Relaxed structures from a DFT study of an N vacancy near the interface of Si4O5N2 on Si(001)

They can include metastable forms and reference structures, such as a clean host or a free molecule. Learned potentials proposed many of the starting structures, and made any amorphous part.

A periodic cell (H6N21O54Si154, charge -3), relaxed in r2SCAN:
235
Lattice="11.5491 0 0 0 11.5491 0 -0.5436 -0.5228 28.8671" pbc="T T T"
O 10.916 7.259 0.155
O 0.412 11.314 0.255
O 3.305 11.295 0.296
Si 9.3 3.807 0.549
Si 10.319 11.394 0.494
Si 2.207 3.523 0.61
O 5.139 6 0.569
Si 4.568 7.512 0.636
Si 4.949 11.234 0.612
Si 5.192 3.252 0.79
Si 9.473 7.422 1.005
Si 2.274 7.564 1.01
Si 1.851 11.325 1.102
Si 9.566 1.76 1.795
O 5.569 8.057 1.799
Si 5.466 5.199 2.012
Si 1.796 5.488 1.994
Si 9.56 9.56 1.953
Si 5.491 1.436 2.11
Si 1.84 1.808 2.202
Si 9.376 5.48 2.212
Si 5.548 9.644 2.266
Si 1.825 9.403 2.372
Si 7.587 1.707 3.236
Si 11.361 1.837 3.392
Si 11.405 5.538 3.406
Si 7.384 5.58 3.397
Si 7.625 9.629 3.379
Si 3.65 5.536 3.486
Si 11.345 9.436 3.511
Si 3.702 1.711 3.604
Si 3.703 9.546 3.724
Si 7.486 3.631 4.729
Si 7.504 7.586 4.703
Si 7.591 -0.08 4.805
Si 11.378 3.685 4.846
Si 11.356 7.476 4.812
Si 11.373 11.431 4.782
Si 3.698 3.668 4.905
Si 3.699 7.494 4.869
Si 3.655 11.434 5.036
Si 9.411 7.516 6.141
Si 1.745 3.674 6.23
Si 5.641 3.669 6.218
Si 9.412 3.688 6.153
Si 1.738 7.523 6.188
Si 5.644 7.544 6.184
Si 1.683 11.419 6.249
Si 5.667 11.417 6.219
Si 9.482 11.429 6.19
Si 9.427 5.614 7.536
Si 1.72 9.462 7.538
Si 9.446 9.468 7.505
Si 1.73 1.772 7.606
Si 5.627 1.761 7.592
Si 9.456 1.785 7.564
Si 1.746 5.616 7.574
Si 5.642 5.617 7.554
Si 5.622 9.474 7.552
Si 3.682 1.75 8.927
Si 7.541 1.758 8.945
Si 3.696 5.634 8.926
Si 7.538 5.627 8.949
Si 11.358 5.623 8.929
Si 3.656 9.489 8.888
Si 7.546 9.489 8.917
Si 11.361 9.485 8.905
Si 11.367 1.775 8.955
Si -0.174 -0.158 10.319
Si 3.662 -0.167 10.301
Si 7.528 -0.159 10.333
Si -0.164 3.691 10.304
Si 3.686 3.677 10.273
Si 7.527 3.68 10.286
Si -0.171 7.585 10.274
Si 3.664 7.589 10.279
Si 7.54 7.58 10.292
Si 9.446 3.643 11.631
Si 5.601 3.692 11.638
Si 9.476 7.612 11.639
Si 5.594 7.663 11.624
Si 1.76 -0.16 11.699
Si 5.57 -0.15 11.677
Si 9.464 -0.144 11.699
Si 1.775 3.66 11.652
Si 1.744 7.565 11.66
Si 9.496 5.617 12.856
Si 5.543 5.699 12.866
Si 5.569 1.77 13.034
Si 1.747 5.597 12.976
Si 1.751 1.764 13.086
Si 9.454 1.766 13.088
Si 1.803 9.468 13.082
Si 5.622 9.535 13.128
Si 9.462 9.503 13.091
Si 7.529 5.777 14.059
Si -0.211 5.433 14.292
Si 3.685 5.698 14.322
Si 7.485 1.742 14.41
Si -0.137 9.429 14.427
Si -0.172 1.723 14.492
Si 3.684 1.82 14.461
Si 3.704 9.476 14.538
Si 7.571 9.653 14.533
Si 7.344 3.875 15.324
Si -0.125 7.368 15.554
Si 7.526 7.568 15.586
Si 3.606 3.829 15.75
Si 3.757 -0.096 15.84
Si -0.142 -0.231 15.853
Si -0.262 3.622 15.915
Si 3.724 7.498 15.895
Si 7.637 0.003 16.085
Si 9.049 3.877 16.834
Si 5.607 4.498 16.781
Si 9.471 7.121 16.785
Si 5.785 6.845 16.963
Si 1.682 6.878 16.96
Si 1.789 0.2 17.087
H 1.743 1.696 17.081
Si 1.741 4.367 17.137
Si 5.593 -0.012 17.342
N 9.285 5.471 17.45
Si 9.721 0.025 17.498
O 8.269 2.813 17.891
O 5.978 4.023 18.326
O 1.331 7.856 18.25
O 5.349 10.156 18.282
N 5.61 1.381 18.384
N 9.731 7.708 18.426
O 10.35 1.179 18.533
O 6.308 7.059 18.518
O 9.47 10.331 18.52
Si 6.802 2.654 18.641
O 2.098 3.708 18.617
Si 9.705 6.078 18.969
Si 1.891 -0.024 19.441
Si 9.353 9.012 19.444
O 11.139 5.492 19.475
O 3.4 8.661 19.546
Si 4.42 9.93 19.619
Si 1.795 8.392 19.697
N 3.569 -0.125 19.798
Si 7.142 7.173 19.909
Si 4.662 1.23 19.97
N 1.133 1.531 20.047
Si 10.928 1.385 20.06
Si 2.097 3.056 20.123
N 8.492 6.025 20.147
N 7.771 8.799 20.067
N 1.184 10.004 20.075
O 7.164 2.535 20.2
N 3.69 2.559 20.67
O 1.366 7.123 20.703
Si 0.473 5.712 20.829
O 10.353 9.056 20.776
O 10.636 0.037 20.904
O 10.114 2.526 20.881
O 5.354 9.605 20.895
O 1.398 4.335 20.998
H 6.157 6.905 20.956
O 7.226 -0.128 21.054
Si 6.945 9.854 21.165
Si -0.114 10.214 21.177
Si 6.594 1.464 21.363
Si 9.025 5.675 21.731
N 10.767 5.877 22.033
Si 4.62 2.739 22.237
Si 9.161 2.661 22.229
O 8.638 4.195 22.218
O 7.87 1.743 22.448
H 4.35 4.165 22.632
O 8.129 6.719 22.589
O 7.303 9.291 22.668
O 0.491 10.347 22.681
Si 7.232 7.823 23.334
O 5.649 7.405 23.372
O 3.902 1.897 23.496
O 10.121 2.397 23.517
H 1.326 4.784 23.691
Si 10.966 6.147 23.718
O 10.796 7.731 24.076
Si 0.994 10.874 24.149
O 2.513 -0.124 24.276
H 7.084 4.37 24.314
N 0.868 5.448 24.301
O 3.225 8.067 24.327
O 9.662 5.52 24.473
O 0.056 0.548 24.631
Si 4.708 7.492 24.682
Si 3.597 0.993 24.786
Si 10.462 1.656 24.901
N 7.834 7.733 24.938
N 7.114 4.939 25.15
N 0.874 9.469 25.125
Si 8.388 6.072 25.314
Si 10.903 8.74 25.346
O 4.909 0.213 25.364
O 4.6 6.01 25.371
O 9.788 9.899 25.432
Si 2.193 8.483 25.532
O 9.201 0.903 25.594
N 5.373 8.602 25.815
O 10.971 2.786 25.935
O 3.057 1.918 26.026
Si 1.357 5.525 25.953
Si 7.053 8.811 26.044
N 7.27 10.528 26.018
Si 5.738 5.122 26.151
O 1.818 7.055 26.211
Si 8.894 11.001 26.239
O 2.48 4.434 26.36
Si 5.913 -0.105 26.613
O 2.953 9.367 26.637
O 10.883 7.897 26.722
N 5.103 3.644 26.754
Si 3.409 3.23 26.947
N 8.871 6.137 26.941
N 0.008 5.236 26.99
O 6.476 1.276 27.248
Si 4.444 9.086 27.163
Si -0.4 3.592 27.317
O 6.299 6.005 27.406
Si 10.461 6.488 27.42
O 7.439 8.358 27.562
O 9.225 10.992 27.829
Si 6.08 2.725 27.897
N 5.091 10.524 27.858
Si 7.627 6.771 27.951
O 0.731 2.804 28.148
O 4.359 7.861 28.194
O 9.896 3.571 28.303
O 7.445 3.408 28.43
H 1.21 7.303 28.524
N 3.196 2.931 28.665

A periodic cell (H6N21O54Si154, charge -2, net moment 1 μB), relaxed in r2SCAN:
235
Lattice="11.5491 0 0 0 11.5491 0 -0.5436 -0.5228 28.8671" pbc="T T T"
O 10.915 7.26 0.157
O 0.403 11.321 0.276
O 3.304 11.299 0.308
Si 9.3 3.813 0.549
Si 10.308 11.396 0.492
Si 2.203 3.523 0.605
O 5.136 6.003 0.573
Si 4.567 7.516 0.64
Si 4.949 11.234 0.608
Si 5.191 3.255 0.786
Si 9.471 7.422 0.999
Si 2.271 7.567 1.009
Si 1.848 11.328 1.108
Si 9.565 1.765 1.799
O 5.559 8.054 1.816
Si 5.463 5.203 2.013
Si 1.796 5.492 1.994
Si 9.557 9.558 1.953
Si 5.489 1.44 2.112
Si 1.84 1.811 2.207
Si 9.375 5.486 2.214
Si 5.542 9.645 2.269
Si 1.822 9.403 2.374
Si 7.585 1.706 3.244
Si 11.36 1.841 3.397
Si 11.405 5.538 3.408
Si 7.383 5.582 3.399
Si 7.62 9.632 3.38
Si 3.648 5.538 3.488
Si 11.342 9.438 3.51
Si 3.701 1.712 3.609
Si 3.698 9.55 3.728
Si 7.491 3.633 4.729
Si 7.5 7.588 4.699
Si 7.587 -0.08 4.808
Si 11.38 3.687 4.849
Si 11.357 7.478 4.807
Si 11.37 11.433 4.78
Si 3.699 3.67 4.906
Si 3.7 7.495 4.867
Si 3.65 11.436 5.039
Si 9.41 7.518 6.135
Si 1.747 3.674 6.231
Si 5.643 3.666 6.216
Si 9.414 3.69 6.155
Si 1.738 7.523 6.185
Si 5.643 7.544 6.183
Si 1.678 11.422 6.25
Si 5.663 11.417 6.22
Si 9.48 11.432 6.189
Si 9.424 5.617 7.538
Si 1.717 9.464 7.537
Si 9.446 9.469 7.506
Si 1.729 1.773 7.61
Si 5.628 1.76 7.595
Si 9.457 1.785 7.567
Si 1.748 5.618 7.576
Si 5.648 5.617 7.555
Si 5.621 9.474 7.553
Si 3.682 1.751 8.927
Si 7.541 1.758 8.948
Si 3.699 5.632 8.924
Si 11.359 5.625 8.928
Si 3.654 9.491 8.884
Si 7.545 9.487 8.917
Si 11.361 9.484 8.904
Si 11.368 1.776 8.958
Si 7.539 5.627 8.953
Si -0.171 -0.16 10.318
Si 3.663 -0.167 10.299
Si 7.531 -0.16 10.333
Si -0.166 3.692 10.303
Si 3.688 3.677 10.272
Si 7.529 3.68 10.287
Si -0.17 7.585 10.272
Si 3.666 7.591 10.273
Si 7.541 7.58 10.292
Si 9.447 3.643 11.632
Si 5.602 3.691 11.64
Si 9.478 7.609 11.641
Si 5.594 7.664 11.625
Si 1.762 -0.162 11.7
Si 5.571 -0.152 11.676
Si 9.467 -0.147 11.698
Si 1.776 3.661 11.652
Si 1.745 7.564 11.66
Si 9.497 5.615 12.858
Si 5.543 5.699 12.867
Si 5.572 1.769 13.034
Si 1.748 5.596 12.977
Si 1.751 1.763 13.084
Si 9.457 1.765 13.086
Si 1.806 9.466 13.084
Si 5.624 9.534 13.128
Si 9.465 9.501 13.09
Si 7.53 5.778 14.058
Si -0.21 5.43 14.291
Si 3.686 5.695 14.321
Si 7.488 1.739 14.408
Si -0.135 9.427 14.426
Si -0.169 1.721 14.489
Si 3.684 1.818 14.458
Si 3.708 9.474 14.538
Si 7.575 9.652 14.529
Si 7.348 3.873 15.32
Si -0.122 7.365 15.553
Si 7.53 7.569 15.585
Si 3.607 3.827 15.748
Si 3.757 -0.097 15.839
Si -0.137 -0.233 15.852
Si -0.261 3.618 15.915
Si 3.728 7.496 15.894
Si 7.638 0.004 16.085
Si 9.049 3.875 16.834
Si 5.609 4.495 16.778
Si 9.474 7.118 16.788
Si 5.789 6.846 16.962
Si 1.684 6.878 16.963
Si 1.792 0.196 17.088
H 1.75 1.693 17.068
Si 1.743 4.362 17.14
Si 5.593 -0.012 17.342
N 9.288 5.469 17.447
Si 9.723 0.022 17.499
O 8.268 2.808 17.883
O 1.331 7.855 18.248
O 5.981 4.023 18.32
O 5.348 10.154 18.273
N 5.609 1.382 18.377
N 9.734 7.705 18.423
O 10.352 1.178 18.526
O 6.311 7.057 18.514
O 9.469 10.324 18.511
Si 6.802 2.652 18.64
O 2.1 3.703 18.615
Si 9.707 6.075 18.97
Si 1.891 -0.026 19.445
Si 9.354 9.009 19.444
O 11.142 5.49 19.471
O 3.4 8.659 19.537
Si 4.42 9.927 19.614
Si 1.797 8.39 19.697
N 3.571 -0.126 19.79
Si 7.142 7.171 19.91
Si 4.663 1.229 19.971
N 1.133 1.529 20.043
Si 10.928 1.384 20.058
Si 2.098 3.053 20.125
N 8.493 6.023 20.145
N 7.771 8.797 20.064
N 1.185 10.002 20.074
O 7.164 2.534 20.197
N 3.69 2.556 20.67
O 1.367 7.122 20.7
Si 0.474 5.71 20.829
O 10.355 9.054 20.773
O 10.635 0.034 20.895
O 10.114 2.525 20.876
O 5.356 9.602 20.889
O 1.399 4.332 20.995
H 6.153 6.901 20.952
O 7.226 -0.129 21.051
Si 6.946 9.853 21.163
Si -0.114 10.213 21.177
Si 6.596 1.462 21.362
Si 9.024 5.674 21.731
N 10.767 5.877 22.031
Si 4.623 2.736 22.237
Si 9.163 2.66 22.227
O 8.639 4.193 22.215
O 7.872 1.741 22.444
H 4.369 4.165 22.628
O 8.128 6.718 22.587
O 7.302 9.29 22.665
O 0.489 10.35 22.681
Si 7.231 7.822 23.332
O 5.649 7.404 23.373
O 3.902 1.903 23.5
O 10.123 2.397 23.515
H 1.322 4.778 23.693
Si 10.966 6.147 23.717
O 10.795 7.731 24.078
Si 0.993 10.876 24.149
O 2.513 -0.122 24.278
H 7.085 4.368 24.316
N 0.868 5.447 24.301
O 3.224 8.07 24.329
O 9.662 5.519 24.472
O 0.055 0.549 24.633
Si 4.706 7.493 24.682
Si 3.596 0.995 24.786
Si 10.461 1.657 24.899
N 7.834 7.733 24.938
N 0.873 9.471 25.125
N 7.113 4.939 25.151
Si 8.388 6.071 25.312
Si 10.903 8.741 25.346
O 4.908 0.217 25.367
O 4.597 6.012 25.374
O 9.787 9.9 25.436
Si 2.191 8.485 25.533
O 9.2 0.905 25.593
N 5.373 8.601 25.818
O 10.966 2.787 25.936
O 3.056 1.917 26.031
Si 1.356 5.527 25.951
Si 7.054 8.812 26.043
N 7.269 10.53 26.021
Si 5.736 5.124 26.149
O 1.817 7.057 26.214
Si 8.893 11.003 26.236
O 2.478 4.435 26.365
Si 5.912 -0.103 26.612
O 2.951 9.364 26.645
O 10.882 7.899 26.725
N 5.102 3.646 26.757
Si 3.407 3.232 26.944
N 8.87 6.136 26.941
N 0.008 5.237 26.993
Si 4.444 9.087 27.163
O 6.475 1.276 27.256
Si -0.403 3.594 27.315
O 6.296 6.003 27.409
Si 10.461 6.489 27.418
O 7.439 8.359 27.563
O 9.222 10.999 27.831
Si 6.08 2.728 27.894
Si 7.625 6.771 27.946
N 5.09 10.527 27.86
O 0.722 2.8 28.152
O 4.366 7.87 28.207
O 9.897 3.578 28.31
O 7.441 3.409 28.442
H 1.207 7.303 28.523
N 3.193 2.933 28.669

A periodic cell (H6N21O54Si154, charge -1), relaxed in r2SCAN:
235
Lattice="11.5491 0 0 0 11.5491 0 -0.5436 -0.5228 28.8671" pbc="T T T"
O 10.924 7.309 0.16
O 0.398 11.341 0.292
O 3.309 11.313 0.317
Si 10.304 11.416 0.493
Si 2.21 3.542 0.596
Si 9.31 3.847 0.554
O 5.134 6.023 0.569
Si 4.572 7.54 0.634
Si 4.955 11.256 0.606
Si 5.196 3.273 0.781
Si 9.478 7.452 0.999
Si 2.274 7.585 1.005
Si 1.85 11.343 1.111
Si 9.569 1.79 1.802
O 5.566 8.069 1.815
Si 5.462 5.224 2.008
Si 1.802 5.509 1.992
Si 9.556 9.58 1.961
Si 5.49 1.461 2.114
Si 1.844 1.827 2.205
Si 9.379 5.515 2.218
Si 5.543 9.66 2.268
Si 1.82 9.417 2.373
Si 7.587 1.716 3.253
Si 11.363 1.853 3.401
Si 11.411 5.547 3.411
Si 7.383 5.594 3.4
Si 7.617 9.644 3.388
Si 3.648 5.549 3.49
Si 11.343 9.449 3.513
Si 3.7 1.718 3.612
Si 3.696 9.557 3.726
Si 7.495 3.643 4.728
Si 7.495 7.596 4.7
Si 7.582 -0.072 4.815
Si 11.359 7.486 4.806
Si 11.368 11.442 4.783
Si 3.699 3.676 4.905
Si 11.381 3.695 4.853
Si 3.699 7.502 4.865
Si 3.643 11.44 5.039
Si 9.407 7.518 6.133
Si 1.748 3.672 6.234
Si 5.641 3.661 6.213
Si 9.414 3.691 6.16
Si 1.738 7.523 6.185
Si 5.637 7.544 6.185
Si 5.655 11.418 6.221
Si 9.477 11.434 6.193
Si 1.674 11.425 6.254
Si 9.418 5.617 7.544
Si 1.71 9.463 7.541
Si 9.441 9.466 7.512
Si 1.725 1.771 7.616
Si 5.622 1.757 7.598
Si 9.452 1.784 7.575
Si 1.747 5.616 7.579
Si 5.645 5.613 7.555
Si 5.612 9.471 7.556
Si 3.677 1.743 8.933
Si 3.696 5.619 8.926
Si 11.356 5.615 8.929
Si 3.647 9.482 8.888
Si 7.533 9.476 8.918
Si 11.355 9.472 8.91
Si 7.533 1.749 8.951
Si 11.364 1.768 8.964
Si 7.529 5.617 8.955
Si -0.176 -0.173 10.321
Si 3.655 -0.177 10.303
Si 7.518 -0.172 10.332
Si -0.174 3.682 10.307
Si 3.679 3.666 10.278
Si 7.518 3.671 10.288
Si -0.174 7.568 10.277
Si 3.659 7.578 10.275
Si 7.522 7.567 10.293
Si 9.435 3.626 11.63
Si 5.594 3.675 11.648
Si 5.579 7.643 11.643
Si 9.46 7.58 11.632
Si 1.756 -0.18 11.71
Si 5.561 -0.168 11.685
Si 9.453 -0.168 11.693
Si 1.767 3.641 11.662
Si 1.741 7.542 11.673
Si 9.472 5.592 12.861
Si 5.524 5.674 12.889
Si 5.557 1.754 13.042
Si 1.739 5.571 12.991
Si 1.74 1.741 13.098
Si 9.444 1.746 13.076
Si 1.8 9.447 13.097
Si 5.602 9.516 13.142
Si 9.457 9.467 13.069
Si 7.513 5.733 14.079
Si -0.234 5.406 14.284
Si 7.48 1.709 14.404
Si 3.67 5.647 14.351
Si -0.159 9.401 14.411
Si -0.199 1.681 14.483
Si 3.675 1.799 14.475
Si 7.574 9.599 14.508
Si 3.692 9.476 14.569
Si 7.326 3.828 15.351
Si -0.137 7.344 15.541
Si 7.52 7.53 15.599
Si -0.123 -0.279 15.838
Si 3.576 3.779 15.806
Si 3.756 -0.085 15.889
Si -0.294 3.587 15.897
Si 3.719 7.47 15.897
Si 7.675 -0.054 16.047
Si 5.583 4.438 16.814
Si 9.473 7.082 16.795
H 1.482 1.792 16.853
Si 9.034 3.839 16.86
Si 5.772 6.796 16.972
Si 1.668 6.861 16.953
Si 1.784 0.342 17.071
Si 1.673 4.358 17.139
Si 5.676 -0.126 17.317
Si 9.733 -0.036 17.475
N 9.285 5.435 17.454
O 8.269 2.804 17.951
O 1.32 7.828 18.242
O 5.413 10.047 18.24
N 5.716 1.268 18.364
O 5.93 3.929 18.357
N 9.743 7.663 18.429
O 10.302 1.137 18.515
O 6.303 6.99 18.522
O 9.463 10.274 18.494
Si 6.8 2.587 18.673
O 1.909 3.782 18.656
Si 3.98 1.488 18.922
Si 9.708 6.036 18.979
Si 1.845 -0.046 19.374
Si 9.361 8.969 19.441
O 11.132 5.448 19.493
O 3.398 8.637 19.532
Si 4.412 9.924 19.549
N 3.556 -0.155 19.574
Si 1.795 8.368 19.688
Si 7.136 7.124 19.909
N 7.768 8.751 20.043
Si 10.867 1.341 20.051
N 1.053 1.496 20.061
Si 2.013 3.012 20.104
N 1.164 9.983 20.052
N 8.489 5.987 20.154
O 7.107 2.456 20.251
N 3.636 2.44 20.526
O 1.368 7.092 20.693
Si 0.478 5.68 20.839
O 10.349 9.023 20.781
O 7.223 -0.166 20.929
O 10.563 -0.009 20.886
O 10.05 2.49 20.871
O 5.335 9.619 20.853
O 1.376 4.288 21.048
H 6.15 6.879 20.96
Si 6.923 9.802 21.108
Si -0.125 10.201 21.165
Si 6.752 1.345 21.399
Si 9.028 5.676 21.745
H 3.846 0.159 21.949
Si 4.352 1.539 21.88
N 10.767 5.874 22.043
O 8.622 4.194 22.24
Si 9.185 2.68 22.254
O 7.892 1.729 22.513
O 8.134 6.734 22.588
O 7.297 9.313 22.63
O 0.499 10.399 22.662
Si 7.242 7.85 23.324
O 5.661 7.432 23.371
O 4.058 2.006 23.472
O 10.149 2.425 23.525
H 1.304 4.771 23.714
Si 10.979 6.175 23.72
O 10.823 7.761 24.081
Si 1.014 10.93 24.125
O 2.524 -0.017 24.234
H 7.096 4.415 24.326
N 0.88 5.474 24.306
O 3.241 8.108 24.322
O 9.671 5.555 24.477
O 0.071 0.586 24.643
Si 4.718 7.527 24.679
Si 3.634 1.07 24.753
Si 10.482 1.691 24.917
N 7.848 7.777 24.929
N 0.897 9.524 25.106
N 7.128 4.982 25.162
Si 8.402 6.117 25.314
Si 10.928 8.786 25.338
O 4.914 0.263 25.366
O 4.609 6.046 25.373
O 9.802 9.939 25.428
Si 2.206 8.53 25.52
O 9.214 0.943 25.604
N 5.385 8.633 25.817
O 10.97 2.836 25.942
O 3.078 2.011 25.967
Si 1.365 5.574 25.955
Si 7.065 8.851 26.038
N 7.278 10.569 26.012
Si 5.75 5.167 26.156
O 1.818 7.107 26.202
Si 8.905 11.035 26.233
O 2.493 4.5 26.395
Si 5.921 -0.066 26.61
O 2.965 9.406 26.635
O 10.899 7.953 26.725
N 5.118 3.691 26.77
Si 3.424 3.286 26.939
N 8.883 6.188 26.943
N 0.017 5.285 27
Si 4.454 9.119 27.159
O 6.484 1.312 27.255
Si -0.396 3.644 27.32
O 6.305 6.048 27.418
Si 10.474 6.543 27.419
O 7.45 8.404 27.561
O 9.224 11.02 27.831
Si 6.092 2.762 27.896
Si 7.635 6.816 27.946
N 5.099 10.56 27.859
O 0.724 2.831 28.149
O 4.367 7.905 28.209
O 9.91 3.625 28.324
O 7.45 3.44 28.452
H 1.218 7.315 28.516
N 3.2 2.945 28.659

A periodic cell (H6N21O54Si154, net moment 1 μB), relaxed in r2SCAN:
235
Lattice="11.5491 0 0 0 11.5491 0 -0.5436 -0.5228 28.8671" pbc="T T T"
O 10.922 7.314 0.164
O 0.4 11.344 0.289
O 3.31 11.316 0.315
Si 10.306 11.421 0.49
Si 2.209 3.544 0.603
Si 9.308 3.85 0.559
O 5.136 6.024 0.571
Si 4.572 7.541 0.636
Si 4.955 11.257 0.61
Si 5.199 3.276 0.789
Si 9.476 7.456 1.004
Si 2.274 7.587 1.005
Si 1.851 11.345 1.11
Si 9.568 1.792 1.802
O 5.567 8.071 1.814
Si 5.463 5.229 2.011
Si 1.8 5.513 1.993
Si 9.555 9.585 1.96
Si 5.49 1.462 2.118
Si 1.843 1.828 2.208
Si 9.377 5.518 2.221
Si 5.541 9.661 2.271
Si 1.819 9.418 2.372
Si 7.587 1.717 3.253
Si 11.362 1.855 3.401
Si 11.409 5.55 3.411
Si 7.382 5.598 3.402
Si 7.617 9.648 3.387
Si 3.647 5.552 3.49
Si 11.341 9.452 3.511
Si 3.699 1.72 3.614
Si 3.694 9.559 3.726
Si 7.495 3.644 4.726
Si 7.494 7.601 4.699
Si 7.581 -0.07 4.814
Si 11.357 7.489 4.803
Si 11.366 11.444 4.78
Si 3.698 3.679 4.904
Si 11.38 3.697 4.851
Si 3.698 7.505 4.863
Si 3.642 11.441 5.039
Si 9.406 7.52 6.13
Si 9.476 -0.113 6.189
Si 1.747 3.674 6.231
Si 5.641 3.663 6.21
Si 9.413 3.692 6.156
Si 1.736 7.525 6.182
Si 5.636 7.547 6.182
Si 5.655 11.419 6.22
Si 1.671 11.426 6.251
Si 9.416 5.619 7.539
Si 1.709 9.464 7.537
Si 9.441 9.468 7.507
Si 1.724 1.773 7.611
Si 5.621 1.759 7.594
Si 9.451 1.786 7.569
Si 1.745 5.618 7.574
Si 5.644 5.615 7.55
Si 5.612 9.472 7.554
Si 3.676 1.745 8.927
Si 7.532 1.75 8.946
Si 3.695 5.621 8.919
Si 7.529 5.617 8.949
Si 11.353 5.618 8.923
Si 3.646 9.483 8.882
Si 7.535 9.477 8.914
Si 11.353 9.473 8.904
Si 11.363 1.771 8.958
Si -0.179 -0.171 10.313
Si 3.654 -0.176 10.294
Si 7.52 -0.17 10.325
Si -0.177 3.685 10.299
Si 3.679 3.668 10.27
Si 7.516 3.672 10.282
Si -0.177 7.571 10.271
Si 3.659 7.579 10.266
Si 7.526 7.567 10.287
Si 1.765 3.647 11.649
Si 9.433 3.631 11.622
Si 5.592 3.676 11.641
Si 5.581 7.641 11.63
Si 9.461 7.579 11.631
Si 1.754 -0.179 11.697
Si 5.561 -0.17 11.674
Si 9.454 -0.166 11.688
Si 1.739 7.542 11.661
Si 9.475 5.591 12.862
Si 5.532 5.676 12.879
Si 5.556 1.751 13.031
Si 1.736 5.574 12.981
Si 1.734 1.745 13.079
Si 9.44 1.752 13.066
Si 1.798 9.447 13.083
Si 5.607 9.513 13.126
Si 9.452 9.47 13.065
Si 7.516 5.739 14.077
Si -0.229 5.403 14.286
Si 3.672 5.665 14.328
Si 7.477 1.718 14.394
Si -0.158 9.387 14.399
Si -0.198 1.7 14.468
Si 3.666 1.799 14.455
Si 3.697 9.451 14.544
Si 7.569 9.6 14.506
Si 7.329 3.833 15.348
Si -0.138 7.339 15.545
Si 7.521 7.534 15.6
Si -0.181 -0.271 15.803
Si 3.736 -0.111 15.845
Si 3.578 3.795 15.763
Si -0.288 3.586 15.906
Si 3.718 7.466 15.898
Si 7.661 -0.041 16.038
Si 5.579 4.446 16.799
Si 9.472 7.086 16.798
Si 9.037 3.845 16.857
Si 1.726 0.198 17.034
H 1.619 1.691 16.994
Si 5.773 6.801 16.97
Si 1.668 6.858 16.955
Si 1.698 4.347 17.133
Si 5.645 -0.114 17.282
Si 9.71 -0.031 17.479
N 9.286 5.438 17.457
O 8.262 2.81 17.958
O 1.316 7.823 18.248
O 5.399 10.069 18.221
N 5.681 1.29 18.369
O 5.911 3.937 18.355
N 9.747 7.666 18.434
O 10.301 1.141 18.511
O 6.297 6.989 18.523
O 9.46 10.278 18.499
O 2.012 3.716 18.633
Si 6.801 2.618 18.677
Si 9.71 6.038 18.981
Si 4.092 1.456 19.111
Si 1.806 -0.085 19.371
Si 9.356 8.969 19.444
O 11.139 5.446 19.49
O 3.39 8.65 19.513
Si 4.413 9.918 19.529
N 3.536 -0.144 19.551
Si 1.791 8.354 19.693
Si 7.135 7.119 19.91
Si 10.868 1.341 20.044
N 1.067 1.483 20.032
N 7.758 8.752 20.038
Si 2.006 3.009 20.11
N 1.164 9.967 20.076
N 8.491 5.986 20.154
O 7.082 2.451 20.253
N 3.648 2.426 20.556
O 1.379 7.081 20.698
Si 0.471 5.681 20.844
O 10.339 9.027 20.788
O 5.325 9.644 20.837
O 7.22 -0.165 20.922
O 10.574 -0.007 20.88
O 10.072 2.496 20.869
O 1.374 4.276 21.027
H 6.145 6.878 20.959
Si 6.92 9.799 21.108
Si -0.134 10.197 21.188
Si 6.777 1.34 21.416
Si 9.028 5.681 21.75
Si 4.375 1.525 21.946
H 3.849 0.152 21.962
N 10.769 5.873 22.045
O 8.627 4.192 22.231
Si 9.212 2.689 22.26
O 7.924 1.726 22.508
O 8.129 6.745 22.576
O 7.284 9.314 22.626
O 0.494 10.409 22.672
Si 7.237 7.851 23.33
O 5.657 7.433 23.37
O 4.058 2.009 23.502
O 10.175 2.434 23.526
Si 10.981 6.179 23.729
H 1.242 4.707 23.758
O 10.83 7.765 24.079
Si 1.013 10.934 24.143
O 2.526 -0.012 24.235
H 7.096 4.408 24.334
N 0.881 5.475 24.31
O 3.241 8.112 24.321
O 9.662 5.559 24.465
O 0.077 0.595 24.654
Si 4.717 7.528 24.683
Si 3.627 1.065 24.79
Si 10.486 1.697 24.928
N 7.849 7.78 24.928
N 0.898 9.526 25.111
N 7.124 4.985 25.163
Si 8.399 6.117 25.319
Si 10.927 8.789 25.342
O 4.915 0.263 25.376
O 4.607 6.046 25.373
O 9.804 9.945 25.42
Si 2.209 8.533 25.523
O 9.211 0.946 25.591
N 5.386 8.634 25.818
O 10.967 2.845 25.949
O 3.068 2.011 25.988
Si 1.365 5.577 25.963
Si 7.066 8.852 26.041
N 7.279 10.571 26.011
Si 5.747 5.168 26.161
O 1.816 7.11 26.2
Si 8.906 11.039 26.231
O 2.492 4.5 26.395
Si 5.926 -0.067 26.622
O 2.969 9.412 26.634
O 10.896 7.954 26.724
N 5.116 3.691 26.772
N 8.884 6.188 26.944
Si 3.422 3.292 26.955
N 0.019 5.288 27.008
Si 4.456 9.119 27.163
O 6.486 1.315 27.259
Si -0.394 3.648 27.332
O 6.305 6.052 27.417
Si 10.474 6.546 27.425
O 7.455 8.405 27.561
O 9.23 11.029 27.825
Si 6.092 2.764 27.902
Si 7.636 6.817 27.949
N 5.103 10.559 27.864
O 0.728 2.832 28.152
O 4.364 7.903 28.206
O 9.912 3.63 28.334
O 7.452 3.445 28.451
H 1.217 7.317 28.516
N 3.201 2.952 28.669
